Relaxed structures from a DFT study of P substituting for Ni at the Σ3 (111)[1-10] symmetric tilt grain boundary in CsCl-type NiAl

They can include metastable forms and reference structures, such as a clean host or a free molecule. Learned potentials proposed many of the starting structures, and made any amorphous part.

A bicrystal and its third vector (Al64Ni63P), relaxed in r2SCAN:
128
Lattice="8.0999 0 0.0002 4.05 7.0148 0.0054 0.0006 0.0204 27.1706" pbc="T T T"
Al 1.02 0.588 0
Al 5.07 0.592 0
Al 3.048 4.094 0.001
Al 7.092 4.094 0.001
Ni 5.07 2.926 1.182
Ni 9.12 2.923 1.181
Ni 7.09 6.435 1.181
Ni 11.149 6.435 1.181
Al 9.12 5.265 1.742
Al 3.047 1.758 1.756
Al 7.093 1.758 1.756
Al 5.07 5.262 1.761
Ni 1.02 0.59 2.58
Ni 5.07 0.587 2.578
Ni 3.044 4.094 2.579
Ni 7.095 4.094 2.579
Al 5.07 2.927 3.53
Al 9.119 2.929 3.524
Al 7.095 6.431 3.524
Al 11.144 6.431 3.523
Ni 3.039 1.754 4.283
Ni 7.101 1.755 4.283
Ni 5.07 5.267 4.29
Ni 9.119 5.264 4.263
Al 1.02 0.586 5.106
Al 5.07 0.59 5.105
Al 3.048 4.093 5.112
Al 7.091 4.093 5.113
Ni 5.069 2.921 5.996
Ni 9.12 2.919 5.978
Ni 7.088 6.438 5.977
Ni 11.151 6.438 5.976
Al 9.12 5.264 6.724
Al 3.047 1.76 6.782
Al 7.092 1.76 6.782
Al 5.07 5.255 6.788
Ni 1.02 0.588 7.561
Ni 5.069 0.576 7.576
Ni 3.021 4.098 7.596
Ni 7.118 4.099 7.598
Al 7.084 6.435 8.447
Al 11.154 6.435 8.446
Al 5.069 2.928 8.454
Al 9.119 2.913 8.473
Ni 9.12 5.277 9.141
Ni 3.03 1.741 9.29
Ni 7.107 1.74 9.29
Ni 5.069 5.276 9.306
Al 1.018 0.577 10.025
Al 5.068 0.58 10.023
Al 3.011 4.094 10.04
Al 7.128 4.095 10.041
Ni 5.071 2.962 10.945
Ni 7.113 6.435 10.991
Ni 11.121 6.431 10.984
Ni 9.12 2.837 11.141
Al 9.118 5.244 11.679
Al 3.148 1.803 11.766
Al 6.995 1.8 11.766
Al 5.069 5.245 11.77
Ni 5.071 0.554 12.39
Ni 3.047 4.134 12.401
Ni 7.092 4.132 12.401
P 1.025 0.708 12.554
Al 5.07 2.959 13.593
Al 7.265 6.365 13.621
Al 10.976 6.366 13.62
Al 9.12 3.174 13.662
Ni 1.02 0.627 14.689
Ni 5.071 0.63 14.786
Ni 3.048 4.134 14.795
Ni 7.092 4.134 14.796
Al 3.054 1.801 15.378
Al 7.087 1.801 15.378
Al 5.07 5.296 15.374
Al 9.121 5.308 15.505
Ni 9.12 2.941 16.169
Ni 5.07 2.966 16.192
Ni 7.069 6.487 16.155
Ni 11.172 6.487 16.154
Al 1.02 0.628 17.109
Al 5.07 0.619 17.137
Al 3.039 4.141 17.143
Al 7.102 4.141 17.143
Ni 3.044 1.797 17.894
Ni 7.097 1.797 17.894
Ni 5.07 5.306 17.895
Ni 9.121 5.305 17.985
Al 5.071 2.966 18.718
Al 9.12 2.961 18.72
Al 7.09 6.478 18.716
Al 11.151 6.478 18.716
Ni 1.021 0.63 19.581
Ni 5.071 0.625 19.588
Ni 3.044 4.138 19.592
Ni 7.097 4.138 19.592
Al 3.046 1.798 20.39
Al 7.096 1.798 20.39
Al 5.071 5.307 20.391
Al 9.121 5.305 20.422
Ni 5.071 2.968 21.182
Ni 9.121 2.963 21.197
Ni 7.092 6.476 21.195
Ni 11.149 6.476 21.195
Al 1.021 0.629 22.06
Al 5.071 0.63 22.062
Al 3.047 4.136 22.064
Al 7.095 4.136 22.064
Ni 3.045 1.797 22.881
Ni 7.097 1.797 22.882
Ni 5.071 5.307 22.883
Ni 9.121 5.306 22.898
Al 5.071 2.967 23.643
Al 9.121 2.966 23.648
Al 7.095 6.476 23.648
Al 11.147 6.476 23.648
Ni 1.021 0.629 24.598
Ni 5.071 0.628 24.592
Ni 3.045 4.138 24.593
Ni 7.097 4.138 24.593
Al 3.046 1.799 25.412
Al 7.096 1.799 25.412
Al 5.071 5.305 25.413
Al 9.121 5.306 25.423
Ni 5.071 2.967 25.988
Ni 9.121 2.967 25.992
Ni 7.095 6.476 25.992
Ni 11.146 6.476 25.992
